Relaxed structures: Ta(110) on HfO2(101) (tetragonal zirconia structure)

The metal film is strained to fit the substrate, and the learned potential PET-MAD placed it. DFT then relaxed the substrate's upper half and the film's two nearest planes, with the rest of the film rigid.

The substrate's slab alone (18 Hf and 36 O atoms), relaxed in r2SCAN+rVV10:
54
Lattice="-6.2853 3.5686 0 -6.2853 -7.1372 0 0 0 27.6676" pbc="T T F"
O -7.322 -5.54 5.5
O -7.322 -1.971 5.5
O -7.322 1.598 5.5
O -10.786 -3.613 5.749
O -4.501 -3.613 5.749
O -4.501 -0.045 5.749
Hf -5.469 -5.418 6.359
Hf -8.534 -3.506 6.448
Hf -5.469 -1.849 6.359
Hf -8.534 0.063 6.448
Hf -2.248 0.063 6.448
Hf -5.469 1.719 6.359
O -9.366 -5.347 7.045
O -9.366 -1.779 7.045
O -3.081 -1.779 7.045
O -6.664 -3.693 7.266
O -6.664 -0.125 7.266
O -0.379 -0.125 7.266
O -5.237 -5.47 8.417
O -5.237 -1.901 8.417
O -5.237 1.667 8.417
O -8.788 -3.569 8.719
O -8.788 0 8.719
O -2.503 0 8.719
Hf -6.492 -3.569 9.303
Hf -9.635 -1.784 9.303
Hf -3.35 -1.784 9.303
Hf -6.492 0 9.303
Hf -0.207 0 9.303
Hf -3.349 1.784 9.303
O -7.376 -5.357 9.901
O -7.376 -1.789 9.901
O -7.376 1.78 9.901
O -10.897 -3.685 10.186
O -4.611 -3.685 10.186
O -4.611 -0.117 10.186
O -9.482 -1.906 11.343
O -3.196 -1.906 11.343
O -3.196 1.662 11.343
O -6.76 -3.57 11.559
O -6.76 -0.001 11.559
O -0.474 -0.001 11.559
Hf -7.607 -5.303 12.152
Hf -10.673 -3.631 12.246
Hf -4.387 -3.631 12.246
Hf -7.607 -1.734 12.152
Hf -4.387 -0.062 12.246
Hf -7.607 1.835 12.152
O -5.352 -5.398 12.861
O -5.352 -1.83 12.861
O -5.352 1.739 12.861
O -8.81 -3.742 13.096
O -8.81 -0.173 13.096
O -2.524 -0.173 13.096

The strained film alone (36 Ta atoms), relaxed in r2SCAN+rVV10:
36
Lattice="-6.2853 3.5686 0 -6.2853 -7.1372 0 0 0 27.6676" pbc="T T F"
Ta -6.199 -6.729 15.25
Ta -4.104 -4.35 15.249
Ta -6.898 -3.954 15.249
Ta -9.691 -3.557 15.249
Ta -2.009 -1.971 15.25
Ta -4.802 -1.574 15.249
Ta -7.596 -1.178 15.25
Ta -2.707 0.805 15.249
Ta -5.501 1.201 15.249
Ta -5.151 -5.541 17.533
Ta -7.944 -5.145 17.533
Ta -3.056 -3.162 17.533
Ta -5.849 -2.766 17.533
Ta -8.643 -2.369 17.533
Ta -0.961 -0.783 17.533
Ta -3.754 -0.387 17.533
Ta -6.548 0.01 17.533
Ta -4.453 2.389 17.533
Ta -6.197 -6.734 19.88
Ta -4.102 -4.354 19.88
Ta -6.895 -3.958 19.88
Ta -9.689 -3.562 19.88
Ta -2.007 -1.976 19.88
Ta -4.8 -1.579 19.88
Ta -7.594 -1.182 19.88
Ta -2.705 0.8 19.88
Ta -5.498 1.197 19.88
Ta -5.149 -5.544 22.211
Ta -7.943 -5.148 22.211
Ta -3.054 -3.165 22.211
Ta -5.848 -2.768 22.211
Ta -8.641 -2.372 22.211
Ta -0.959 -0.786 22.211
Ta -3.753 -0.39 22.211
Ta -6.546 0.007 22.211
Ta -4.451 2.386 22.211
